Relaxed point defects in VCo3Si4 (R3)

Each is one defect in a periodic cell, named by the atoms that it adds and removes. Nearby atoms may have rearranged, and its site needn't be the most stable one. Unless it was free, the lattice is the bulk crystal's, which may come from another functional.

One V vacancy (Co36Si48V11, net moment 3 μB), relaxed in r2SCAN:
95
Lattice="3.1512 -5.5227 7.8305 3.1987 -5.5166 -7.8453 9.476 5.5021 7.8072" pbc="T T T"
Si 4.723 -5.308 -4.903
V 6.343 -3.673 -4.162
Co 4.089 -6.876 -3.01
Co 3.92 -4.077 -3.007
Si 5.744 -5.159 -2.222
Si 7.905 -3.494 -2.214
Si 5.391 -2.424 -2.209
V 9.52 -1.828 -1.556
V 6.345 -7.374 -1.533
V 3.16 -1.83 -1.539
Si 3.186 -5.532 -1.308
Co 7.249 -5.054 -0.38
Co 4.718 -3.798 -0.383
Co 7.065 -2.215 -0.37
Si 5.764 -9.008 0.401
Si 7.903 -7.196 0.417
Si 5.394 -6.125 0.41
Si 2.552 -3.277 0.416
Si 8.913 -3.297 0.385
Si 4.703 -1.651 0.403
Si 11.204 -1.542 0.393
Si 8.58 -0.591 0.409
Si 2.067 -0.522 0.4
V 3.169 -5.51 1.064
V 9.505 -5.513 1.052
V 6.325 0.001 1.058
Si 6.331 -3.684 1.298
Co 7.202 -8.726 2.217
Co 4.74 -7.502 2.228
Co 7.046 -5.905 2.248
Co 4.072 -3.203 2.246
Co 10.426 -3.186 2.214
Co 7.879 -1.963 2.223
Co 1.561 -1.905 2.224
Co 3.868 -0.375 2.247
Co 10.239 -0.41 2.215
Si 12.092 -1.453 2.923
Si 11.729 1.193 2.933
Si 8.892 -6.978 3.005
Si 4.707 -5.347 3.034
Si 11.06 -5.335 2.997
Si 8.562 -4.269 3.001
Si 5.714 -1.463 3.009
Si 7.879 0.179 3.01
Si 5.377 1.244 3.015
V 12.665 -3.68 3.637
V 9.502 1.823 3.649
V 6.322 -3.679 3.673
Si 6.345 -7.376 3.922
Si 3.15 -1.847 3.921
Si 9.496 -1.843 3.898
Co 10.408 -6.884 4.837
Co 7.881 -5.623 4.834
Co 10.207 -4.067 4.842
Co 7.227 -1.361 4.847
Co 4.7 -0.125 4.841
Co 11.059 -0.121 4.801
Co 4.069 -6.868 4.881
Co 3.859 -4.066 4.894
Co 7.032 1.457 4.857
Si 5.706 -5.148 5.62
Si 12.068 -5.137 5.599
Si 7.872 -3.496 5.632
Si 14.219 -3.523 5.576
Si 5.376 -2.438 5.634
Si 11.718 -2.448 5.592
Si 8.883 0.377 5.605
Si 11.052 2.013 5.605
Si 8.545 3.08 5.599
V 9.487 -1.839 6.27
Si 9.481 -5.53 6.518
Si 6.32 0.005 6.53
Co 13.597 -5.039 7.433
Co 11.041 -3.807 7.429
Co 13.421 -2.283 7.441
Co 10.379 0.47 7.44
Co 7.876 1.778 7.446
Co 10.159 3.316 7.441
Co 7.183 -5.057 7.462
Co 4.691 -3.831 7.454
Co 7.034 -2.223 7.471
Si 8.875 -3.309 8.224
Si 11.05 -1.666 8.212
Si 8.533 -0.589 8.229
Si 6.295 -3.689 9.142
Si 12.656 -3.703 9.111
Si 9.489 1.837 9.123
Co 10.393 -3.209 10.061
Co 7.853 -1.964 10.058
Co 10.205 -0.4 10.063
Si 12.056 -1.471 10.839
Si 11.698 1.231 10.854
Si 9.469 -1.852 11.742
Co 11.03 -0.16 12.694
Si 12.626 -0.025 14.52

One Co vacancy (Co35Si48V12, net moment 1.3 μB), relaxed in r2SCAN:
95
Lattice="3.1512 -5.5227 7.8305 3.1987 -5.5166 -7.8453 9.476 5.5021 7.8072" pbc="T T T"
V 3.189 -5.49 -6.755
Si 4.749 -5.325 -4.812
V 6.36 -3.676 -4.161
Co 4.1 -6.866 -2.99
Co 3.898 -4.044 -2.975
Si 5.739 -5.128 -2.206
Si 7.912 -3.495 -2.217
Si 5.402 -2.415 -2.23
V 3.174 -1.83 -1.552
V 9.515 -1.832 -1.562
V 6.345 -7.34 -1.534
Si 3.196 -5.519 -1.303
Co 7.236 -5.052 -0.369
Co 4.731 -3.763 -0.404
Co 7.067 -2.212 -0.377
Si 5.755 -8.823 0.374
Si 7.879 -7.178 0.429
Si 2.565 -3.29 0.394
Si 8.901 -3.307 0.385
Si 11.071 -1.657 0.383
Si 4.726 -1.647 0.408
Si 2.22 -0.585 0.413
Si 8.567 -0.584 0.399
Si 5.371 -6.095 0.48
V 9.505 -5.522 1.047
V 3.162 -5.494 1.066
V 6.333 0.002 1.063
Si 6.333 -3.67 1.288
Co 7.233 -8.714 2.238
Co 4.079 -3.219 2.235
Co 10.413 -3.214 2.219
Co 7.881 -1.965 2.219
Co 1.546 -1.945 2.239
Co 10.221 -0.409 2.226
Co 7.032 -5.928 2.263
Co 3.886 -0.383 2.254
Si 4.728 -5.497 2.935
Si 8.894 -6.993 3.005
Si 11.057 -5.341 3.004
Si 8.546 -4.278 3
Si 5.725 -1.476 3.007
Si 12.065 -1.457 2.995
Si 7.905 0.183 3.003
Si 5.387 1.246 3.02
Si 11.697 1.246 3.014
V 12.658 -3.679 3.649
V 9.491 1.853 3.65
V 6.294 -3.71 3.66
Si 6.248 -7.35 3.88
Si 3.166 -1.852 3.923
Si 9.496 -1.857 3.903
Co 10.418 -6.882 4.833
Co 7.878 -5.633 4.837
Co 3.881 -4.069 4.842
Co 10.21 -4.063 4.845
Co 7.229 -1.369 4.838
Co 11.047 -0.151 4.836
Co 4.708 -0.125 4.846
Co 7.044 1.462 4.849
Co 4.088 -6.836 4.874
Si 5.718 -5.138 5.637
Si 12.057 -5.145 5.601
Si 7.877 -3.496 5.609
Si 14.224 -3.499 5.587
Si 5.372 -2.435 5.617
Si 11.719 -2.435 5.609
Si 8.894 0.38 5.597
Si 11.042 2.024 5.567
Si 8.555 3.086 5.617
V 9.484 -1.842 6.28
Si 3.151 -5.506 6.545
Si 9.492 -5.525 6.519
Si 6.323 -0.01 6.524
Co 13.567 -5.039 7.437
Co 11.042 -3.8 7.438
Co 13.396 -2.256 7.418
Co 10.398 0.468 7.442
Co 7.864 1.717 7.442
Co 10.199 3.292 7.446
Co 7.224 -5.036 7.462
Co 4.713 -3.794 7.451
Co 7.039 -2.229 7.462
Si 8.879 -3.309 8.228
Si 11.071 -1.668 8.232
Si 8.543 -0.594 8.23
Si 6.316 -3.677 9.148
Si 12.684 -3.636 9.128
Si 9.479 1.826 9.119
Co 10.371 -3.212 10.058
Co 7.869 -1.952 10.057
Co 10.195 -0.384 10.071
Si 12.114 -1.431 10.819
Si 11.688 1.253 10.824
Si 9.498 -1.844 11.74
Co 11.028 -0.116 12.656

One Si vacancy (Co36Si47V12, net moment 0.3 μB), relaxed in r2SCAN:
95
Lattice="3.1512 -5.5227 7.8305 3.1987 -5.5166 -7.8453 9.476 5.5021 7.8072" pbc="T T T"
V 3.195 -5.507 -6.757
Si 4.741 -5.335 -4.817
V 6.344 -3.685 -4.177
Co 4.122 -6.874 -2.971
Co 3.895 -4.061 -2.967
Si 5.732 -5.149 -2.229
Si 7.899 -3.494 -2.239
Si 5.39 -2.425 -2.214
V 9.507 -1.845 -1.558
V 3.161 -1.821 -1.538
V 6.488 -7.296 -1.445
Co 7.229 -4.939 -0.427
Co 4.722 -3.781 -0.385
Co 7.078 -2.223 -0.383
Si 5.807 -8.801 0.399
Si 8.898 -3.36 0.393
Si 2.562 -3.297 0.414
Si 11.073 -1.675 0.388
Si 4.71 -1.637 0.411
Si 2.231 -0.568 0.433
Si 8.572 -0.584 0.389
Si 5.468 -6.091 0.458
V 9.274 -5.711 0.992
V 6.34 -0.001 1.046
V 3.184 -5.51 1.069
Si 6.326 -3.67 1.294
Co 4.722 -7.47 2.243
Co 4.07 -3.177 2.249
Co 10.394 -3.237 2.206
Co 7.898 -1.968 2.206
Co 10.225 -0.386 2.228
Co 7.243 -8.713 2.259
Co 7.021 -5.853 2.274
Co 1.549 -1.965 2.26
Co 3.87 -0.366 2.254
Si 11.024 -5.351 2.946
Si 8.832 -7.001 3.037
Si 4.701 -5.322 3.037
Si 8.552 -4.277 2.999
Si 5.723 -1.456 2.995
Si 12.068 -1.467 3.001
Si 7.889 0.179 2.994
Si 11.72 1.239 2.999
Si 5.374 1.258 2.977
V 6.324 -3.672 3.657
V 12.661 -3.69 3.657
V 9.484 1.842 3.662
Si 6.314 -7.358 3.923
Si 9.51 -1.858 3.892
Si 3.172 -1.836 3.965
Co 10.392 -6.883 4.816
Co 7.867 -5.642 4.839
Co 10.232 -4.074 4.822
Co 7.257 -1.359 4.804
Co 4.694 -0.118 4.799
Co 11.039 -0.127 4.827
Co 4.049 -6.875 4.862
Co 3.859 -4.032 4.86
Co 7.022 1.451 4.852
Si 12.064 -5.152 5.61
Si 5.708 -5.123 5.624
Si 7.906 -3.501 5.577
Si 14.277 -3.465 5.618
Si 5.445 -2.466 5.641
Si 11.733 -2.435 5.615
Si 8.862 0.368 5.607
Si 11.037 2.013 5.615
Si 8.532 3.071 5.631
V 9.495 -1.838 6.271
Si 3.181 -5.505 6.547
Si 9.491 -5.524 6.512
Si 6.251 -0.067 6.489
Si 12.649 -0.015 6.51
Co 13.591 -5.042 7.439
Co 4.743 -3.814 7.416
Co 11.05 -3.796 7.434
Co 7.081 -2.249 7.398
Co 13.419 -2.211 7.45
Co 7.227 -5.017 7.456
Co 10.36 0.462 7.45
Co 7.831 1.686 7.453
Co 10.202 3.291 7.462
Si 8.884 -3.309 8.228
Si 11.045 -1.657 8.223
Si 8.46 -0.57 8.222
Si 12.677 -3.678 9.113
Si 6.236 -3.577 9.1
Si 9.468 1.829 9.127
Co 7.827 -1.964 10.034
Co 10.392 -3.201 10.057
Co 10.173 -0.381 10.065
Si 12.025 -1.466 10.828
Si 11.699 1.238 10.832
Si 9.456 -1.847 11.736
Co 11.02 -0.108 12.664
